Relaxed structures: P42/nmc HfO2(101) on P21/c PrCuS2(001)

2 cells of HfO2(101) on 1 of PrCuS2(001), with [10-1] along [100]; the film is strained by +4.2% and +1.3% in the plane and −2.6% along its normal. The learned potential PET-MAD placed the film on the substrate, for up to three pairs of terminations. DFT then relaxed up to 6 Å on each side of the interface, with the rest of the substrate held and the rest of the film rigid, and the same atoms of each slab alone.

The interface (14 Cu, 28 Hf, 56 O, 14 Pr and 28 S atoms), relaxed in r2SCAN+rVV10:
140
Lattice="6.5313 0 0 0 7.2203 0 0 0 57.6" pbc="T T F"
S 2.629 5.125 6.74
Pr 1.934 0.252 8.076
Cu 0.99 4.703 8.281
S 5.862 6.454 8.343
S 0.265 2.618 8.517
Pr 4.338 4.123 8.716
Cu 5.653 1.13 9.831
S 3.43 1.678 9.989
S 2.264 5.592 10.172
Cu 0.004 6.055 10.555
Pr 1.393 3.195 11.474
S 5.315 4.441 11.705
S 6.411 0.831 12.054
Pr 3.811 6.864 12.211
Cu 5.182 2.469 13.17
S 2.95 1.984 13.556
S 1.792 5.236 13.569
Cu 6.09 4.751 13.955
Pr 0.936 0.377 14.907
S 4.85 6.391 15.091
S 5.949 2.781 15.431
Pr 3.331 3.987 15.616
Cu 4.708 1.141 16.567
S 2.475 1.626 16.953
S 1.318 5.594 16.966
Cu 5.616 6.079 17.352
Pr 0.462 3.233 18.304
S 4.376 4.439 18.488
S 5.474 0.829 18.828
Pr 2.857 6.843 19.013
Cu 4.234 2.469 19.964
S 2.001 1.984 20.35
S 0.843 5.236 20.364
Cu 5.142 4.751 20.749
Pr 6.519 0.377 21.701
S 3.901 6.391 21.886
S 5 2.781 22.225
Pr 2.382 3.987 22.41
Cu 3.76 1.141 23.361
S 1.527 1.626 23.747
S 0.369 5.594 23.761
Cu 4.668 6.079 24.146
Pr 6.066 3.264 25.111
S 3.45 4.436 25.239
S 4.533 0.834 25.57
Pr 1.925 6.805 25.852
Cu 3.317 2.459 26.73
S 1.071 1.99 27.127
S 6.484 5.248 27.328
Cu 4.26 4.699 27.488
Pr 5.433 0.479 28.331
S 3.084 6.222 28.724
S 4.018 2.824 28.958
Cu 2.447 1.08 29.091
Pr 1.496 3.889 29.401
S 0.58 1.347 30.367
O 1.942 3.927 31.659
O 4.681 5.027 32.17
O 4.595 1.432 32.281
O 1.879 6.807 32.382
Hf 3.716 3.291 32.786
Hf 3.871 6.803 32.768
Hf 0.524 1.29 32.907
Hf 0.772 5.06 33.041
O 6.423 3.221 33.404
O 6.108 6.791 33.454
O 2.334 1.837 33.661
O 2.59 4.827 33.872
O 4.178 3.119 34.805
O 3.913 6.952 34.774
O 0.291 1.37 35.168
O 0.331 5.087 35.171
Hf 6.016 3.209 35.597
Hf 2.756 1.497 35.697
Hf 5.807 6.862 35.664
Hf 2.731 5.118 35.853
O 1.888 3.27 36.27
O 1.912 6.901 36.304
O 4.628 1.38 36.587
O 4.638 5.134 36.55
O 6.197 3.269 37.686
O 6.197 6.879 37.686
O 2.418 1.46 38.01
O 2.418 5.07 38.01
Hf 1.535 3.267 38.497
Hf 1.535 6.877 38.497
Hf 4.897 1.464 38.626
Hf 4.897 5.074 38.626
O 4.018 3.27 39.118
O 4.018 6.88 39.118
O 0.236 1.457 39.436
O 0.236 5.067 39.436
O 1.78 3.269 40.541
O 1.78 6.879 40.541
O 4.532 1.46 40.864
O 4.532 5.07 40.864
Hf 3.648 3.267 41.352
Hf 3.648 6.877 41.352
Hf 0.48 1.464 41.481
Hf 0.48 5.074 41.481
O 6.132 3.27 41.973
O 6.132 6.88 41.973
O 2.35 1.457 42.291
O 2.35 5.067 42.291
O 3.894 3.269 43.396
O 3.894 6.879 43.396
O 0.114 1.46 43.719
O 0.114 5.07 43.719
Hf 5.762 3.267 44.206
Hf 5.762 6.877 44.206
Hf 2.594 1.464 44.336
Hf 2.594 5.074 44.336
O 1.715 3.27 44.828
O 1.715 6.88 44.828
O 4.464 1.457 45.146
O 4.464 5.067 45.146
O 6.009 3.261 46.259
O 6.009 6.871 46.259
O 2.245 1.464 46.556
O 2.245 5.074 46.556
Hf 1.359 3.27 47.032
Hf 1.359 6.88 47.032
Hf 4.775 1.464 47.223
Hf 4.775 5.074 47.223
O 3.871 3.269 47.722
O 3.871 6.88 47.722
O 0.115 1.455 48.017
O 0.115 5.065 48.017
O 1.66 3.258 49.045
O 1.66 6.868 49.045
O 4.417 1.464 49.406
O 4.417 5.074 49.406
Hf 3.46 3.274 49.859
Hf 3.46 6.884 49.859
Hf 0.425 1.458 50.071
Hf 0.425 5.068 50.071
O 6.105 3.265 50.645
O 6.105 6.875 50.645
O 2.32 1.45 50.814
O 2.32 5.06 50.814

The strained slab of P42/nmc HfO2(101) alone (28 Hf and 56 O atoms), relaxed in r2SCAN+rVV10:
84
Lattice="6.5313 0 0 0 7.2203 0 0 0 32" pbc="T T F"
O 1.832 3.26 6.626
O 1.832 6.87 6.626
O 4.581 1.456 6.784
O 4.581 5.066 6.784
Hf 3.735 3.261 7.364
Hf 3.735 6.871 7.364
Hf 0.696 1.456 7.568
Hf 0.696 5.067 7.568
O 6.251 3.261 8.018
O 6.251 6.871 8.018
O 2.507 1.456 8.374
O 2.507 5.066 8.374
O 4.039 3.262 9.415
O 4.039 6.872 9.415
O 0.299 1.456 9.697
O 0.299 5.066 9.697
Hf 5.919 3.261 10.197
Hf 5.919 6.871 10.197
Hf 2.801 1.456 10.387
Hf 2.801 5.066 10.387
O 1.909 3.26 10.861
O 1.909 6.871 10.861
O 4.688 1.458 11.156
O 4.688 5.068 11.156
O 6.231 3.263 12.269
O 6.231 6.874 12.269
O 2.452 1.455 12.592
O 2.452 5.065 12.592
Hf 1.568 3.261 13.08
Hf 1.568 6.871 13.08
Hf 4.931 1.459 13.209
Hf 4.931 5.069 13.209
O 4.052 3.265 13.701
O 4.052 6.875 13.701
O 0.27 1.451 14.019
O 0.27 5.061 14.019
O 1.813 3.263 15.124
O 1.813 6.874 15.124
O 4.565 1.455 15.447
O 4.565 5.065 15.447
Hf 3.682 3.261 15.935
Hf 3.682 6.871 15.935
Hf 0.513 1.459 16.064
Hf 0.513 5.069 16.064
O 6.166 3.265 16.555
O 6.166 6.875 16.555
O 2.384 1.451 16.874
O 2.384 5.061 16.874
O 3.927 3.263 17.979
O 3.927 6.874 17.979
O 0.148 1.455 18.302
O 0.148 5.065 18.302
Hf 5.796 3.261 18.79
Hf 5.796 6.871 18.79
Hf 2.627 1.459 18.919
Hf 2.627 5.069 18.919
O 1.748 3.265 19.41
O 1.748 6.875 19.41
O 4.498 1.451 19.729
O 4.498 5.061 19.729
O 6.043 3.256 20.842
O 6.043 6.866 20.842
O 2.279 1.459 21.14
O 2.279 5.069 21.14
Hf 1.392 3.265 21.615
Hf 1.392 6.875 21.615
Hf 4.809 1.459 21.806
Hf 4.809 5.069 21.806
O 3.905 3.264 22.305
O 3.905 6.874 22.305
O 0.149 1.449 22.6
O 0.149 5.059 22.6
O 1.693 3.253 23.628
O 1.693 6.863 23.628
O 4.45 1.459 23.989
O 4.45 5.069 23.989
Hf 3.494 3.269 24.442
Hf 3.494 6.879 24.442
Hf 0.459 1.453 24.654
Hf 0.459 5.063 24.654
O 6.139 3.26 25.229
O 6.139 6.87 25.229
O 2.354 1.445 25.397
O 2.354 5.055 25.397
